Relaxed surfaces of C3Ti4Pt2 (P-3m1)

Miller indices refer to the conventional cell with roughly a = 3.0 Å, c = 13.6 Å. A slab's termination, or an adsorbate's site, needn't be the most stable one. Unless it was free, the lattice is the bulk crystal's, which may come from another functional.

A (0001) slab (3 C, 2 Pt and 4 Ti atoms), relaxed in RPBE:
9
Lattice="3.0519 0 0 -1.526 2.643 0 0 0 26.2445" pbc="T T F"
Pt 1.526 0.881 7.405
Ti 0 0 9.44
C 0 1.762 10.55
Ti 1.526 0.881 11.904
C 0 0 13.122
Ti 0 1.762 14.34
C 1.526 0.881 15.694
Ti 0 0 16.804
Pt 0 1.762 18.839

A (0001) slab with F added as an adsorbate (12 C, 1 F, 8 Pt and 16 Ti atoms), relaxed in RPBE with the first 20 atoms held:
37
Lattice="6.1038 0 0 -3.0519 5.2861 0 0 0 26.2445" pbc="T T F"
Pt 1.526 0.881 6.155
Pt 4.578 0.881 6.155
Pt 0 3.524 6.155
Pt 3.052 3.524 6.155
Ti 0 0 8.19
Ti 3.052 0 8.19
Ti -1.526 2.643 8.19
Ti 1.526 2.643 8.19
C 0 1.762 9.3
C 3.052 1.762 9.3
C -1.526 4.405 9.3
C 1.526 4.405 9.3
Ti 1.526 0.881 10.654
Ti 4.578 0.881 10.654
Ti 0 3.524 10.654
Ti 3.052 3.524 10.654
C 0 0 11.872
C 3.052 0 11.872
C -1.526 2.643 11.872
C 1.526 2.643 11.872
Ti 0 1.762 13.089
Ti 3.052 1.765 13.102
Ti -1.528 4.404 13.102
Ti 1.528 4.404 13.101
C 1.529 0.879 14.437
C 4.575 0.879 14.437
C 0 3.528 14.437
C 3.053 3.524 14.444
Ti 0 0.024 15.575
Ti 3.053 0 15.559
Ti -1.506 2.631 15.577
Ti 1.505 2.631 15.575
Pt 0.009 1.757 17.592
Pt 3.055 1.76 17.586
Pt -1.523 4.404 17.586
Pt 1.519 4.409 17.587
F 0.033 1.743 19.636

A (0001) slab with F added as an adsorbate (12 C, 1 F, 8 Pt and 16 Ti atoms), relaxed in RPBE with the first 20 atoms held:
37
Lattice="6.1038 0 0 -3.0519 5.2861 0 0 0 26.2445" pbc="T T F"
Pt 1.526 0.881 6.155
Pt 4.578 0.881 6.155
Pt 0 3.524 6.155
Pt 3.052 3.524 6.155
Ti 0 0 8.19
Ti 3.052 0 8.19
Ti -1.526 2.643 8.19
Ti 1.526 2.643 8.19
C 0 1.762 9.3
C 3.052 1.762 9.3
C -1.526 4.405 9.3
C 1.526 4.405 9.3
Ti 1.526 0.881 10.654
Ti 4.578 0.881 10.654
Ti 0 3.524 10.654
Ti 3.052 3.524 10.654
C 0 0 11.872
C 3.052 0 11.872
C -1.526 2.643 11.872
C 1.526 2.643 11.872
Ti -0.003 1.763 13.096
Ti 3.055 1.764 13.104
Ti -1.526 4.402 13.096
Ti 1.525 4.404 13.098
C 1.526 0.881 14.435
C 4.575 0.882 14.442
C 0.001 3.525 14.439
C 3.052 3.521 14.442
Ti 3.048 5.284 15.547
Ti 1.515 2.641 15.565
Ti -1.51 2.652 15.616
Ti -0.007 5.278 15.565
Pt 0.069 1.68 17.59
Pt 3.067 1.771 17.586
Pt 1.501 4.391 17.572
Pt -1.563 4.505 17.59
F 0.967 0.559 19.44

A (0001) slab with F added as an adsorbate (12 C, 1 F, 8 Pt and 16 Ti atoms), relaxed in RPBE with the first 20 atoms held:
37
Lattice="6.1038 0 0 -3.0519 5.2861 0 0 0 26.2445" pbc="T T F"
Pt 1.526 0.881 6.155
Pt 4.578 0.881 6.155
Pt 0 3.524 6.155
Pt 3.052 3.524 6.155
Ti 0 0 8.19
Ti 3.052 0 8.19
Ti -1.526 2.643 8.19
Ti 1.526 2.643 8.19
C 0 1.762 9.3
C 3.052 1.762 9.3
C -1.526 4.405 9.3
C 1.526 4.405 9.3
Ti 1.526 0.881 10.654
Ti 4.578 0.881 10.654
Ti 0 3.524 10.654
Ti 3.052 3.524 10.654
C 0 0 11.872
C 3.052 0 11.872
C -1.526 2.643 11.872
C 1.526 2.643 11.872
Ti 0 1.758 13.098
Ti 3.052 1.762 13.096
Ti -1.529 4.407 13.098
Ti 1.529 4.407 13.098
C 1.525 0.88 14.44
C 4.579 0.88 14.44
C 0 3.524 14.432
C 3.052 3.526 14.44
Ti 0 0 15.628
Ti 3.052 0.001 15.553
Ti 1.527 2.642 15.553
Ti 4.577 2.642 15.553
Pt 0 1.838 17.584
Pt 3.052 1.762 17.566
Pt -1.46 4.367 17.584
Pt 1.46 4.367 17.584
F 0 3.524 19.396
